Relaxed structures: Ta2NbIn2S6

In Ta2NbIn2S6, one S atom in 18 was replaced by P, Cl or Te. All runs used one cell of 33 atoms, in which the atoms and the lattice relaxed.

Ta2NbIn2S6 (C2), relaxed in PBEsol:
{"group": "C2", "cell": {"a": 9.948, "b": 5.744, "c": 8.536, "beta": 112.88}, "sites": [["In", "4c", 0.1642, 0.9998, 0.4926], ["Nb", "2a", 0, 0.0001, 0], ["S", "4c", 0.0655, 0.6643, 0.1973], ["S", "4c", 0.1019, 0.1683, 0.8027], ["S", "4c", 0.2338, 0.1675, 0.1973], ["Ta", "4c", 0.1667, 0.5, 0]]}

P substituting for S in Ta2NbIn2S6 (C2), 1 in 18, relaxed in PBEsol:
33
Lattice="0.0064 -3.3146 7.8678 0.0004 9.9635 0.0077 -8.6314 -4.982 -0.0105" pbc="T T T"
Ta -5.75 -3.32 -0.002
Nb -5.763 -0.012 0.004
Ta -2.891 1.649 0.015
Ta 0 3.324 0.026
Ta -0.009 6.62 0.005
Ta -2.888 8.285 0.014
Nb -0.006 9.945 0.028
S -6.728 1.664 1.549
S -3.866 3.315 1.544
S -6.686 4.963 1.539
S -6.716 -1.677 1.556
S -3.841 -0.024 1.551
P -0.962 1.663 1.6
S -0.96 4.978 1.56
S -3.844 6.638 1.563
S -0.978 8.263 1.556
In -8.606 -4.919 3.685
In -2.826 1.715 3.734
In -5.763 -3.3 4.011
In -5.704 0.058 3.954
In -8.624 1.764 4.039
In -2.836 4.995 3.966
S -6.716 -4.996 6.319
S -3.819 -3.324 6.32
S -6.726 -1.66 6.311
S -3.83 -0.009 6.316
S -6.692 1.672 6.322
S -0.954 1.651 6.313
S -3.839 3.326 6.322
S -0.968 4.961 6.331
S -0.962 -1.649 6.352
Ta -5.753 -0.013 7.859
Nb -2.873 1.66 7.868

Cl substituting for S in Ta2NbIn2S6 (C2), 1 in 18, relaxed in PBEsol:
33
Lattice="0.0007 -3.3322 7.975 -0.002 9.9253 -0.029 -8.5956 -4.9608 0.0138" pbc="T T T"
S -6.702 -1.662 1.544
S -3.794 0.013 1.541
S -6.69 1.684 1.549
S -3.829 3.3 1.539
S -6.68 4.97 1.546
S -0.933 4.965 1.532
S -3.828 6.647 1.52
S -0.959 8.276 1.53
Cl -0.96 1.685 1.574
In -5.72 -0.004 3.707
In -2.904 4.955 3.721
In -8.577 -5.09 4.134
In -5.727 -3.283 4.149
In -8.591 1.555 4.118
In -2.913 1.634 4.312
S -6.682 -4.998 6.408
S -3.807 -3.323 6.402
S -6.693 -1.655 6.404
S -0.968 -1.675 6.428
S -3.842 -0.047 6.395
S -6.672 1.625 6.386
S -0.924 1.647 6.395
S -3.837 3.31 6.395
S -0.95 4.925 6.379
Ta -2.889 -1.667 7.944
Nb -8.578 1.618 7.946
Nb -2.863 1.629 7.949
Ta -5.742 3.277 7.948
Ta -8.586 -4.962 7.951
Ta -2.85 -4.972 7.966
Nb -5.73 -3.318 7.963
Ta -8.589 -1.663 7.968
Ta -5.734 -0.011 7.96

Te substituting for S in Ta2NbIn2S6 (C2), 1 in 18, relaxed in PBEsol:
33
Lattice="-0.0321 -3.4089 8.0441 0.0083 9.9966 -0.0908 -8.6566 -5.0052 0.0751" pbc="T T T"
Ta -2.92 1.668 -0.003
Nb -8.63 4.961 -0.003
S -6.715 -1.641 1.543
S -3.853 0.005 1.54
S -6.742 1.701 1.52
S -3.878 3.341 1.504
S -6.685 4.989 1.513
S -0.932 5.044 1.456
S -3.842 6.693 1.483
S -0.951 8.297 1.454
Te -0.937 1.739 1.953
In -2.899 4.973 3.635
In -5.816 0.023 3.693
In -8.441 -5.337 4.031
In -5.755 -3.307 4.289
In -3.074 1.637 4.34
In -0.045 6.517 4.263
S -0.991 1.58 6.386
S -3.896 3.279 6.449
S -1.01 4.902 6.405
S -6.755 -5.101 6.505
S -3.853 -3.413 6.486
S -6.779 -1.728 6.457
S -3.892 -0.114 6.456
S -6.747 1.586 6.457
S -1.004 -1.745 6.557
Ta -0.029 3.256 7.935
Nb -5.8 -3.391 8.023
Ta -5.802 -0.076 7.999
Nb -2.917 1.588 7.977
Ta -5.808 -6.743 8.082
Ta -2.915 -5.065 8.057
Ta -8.661 -5.028 8.053
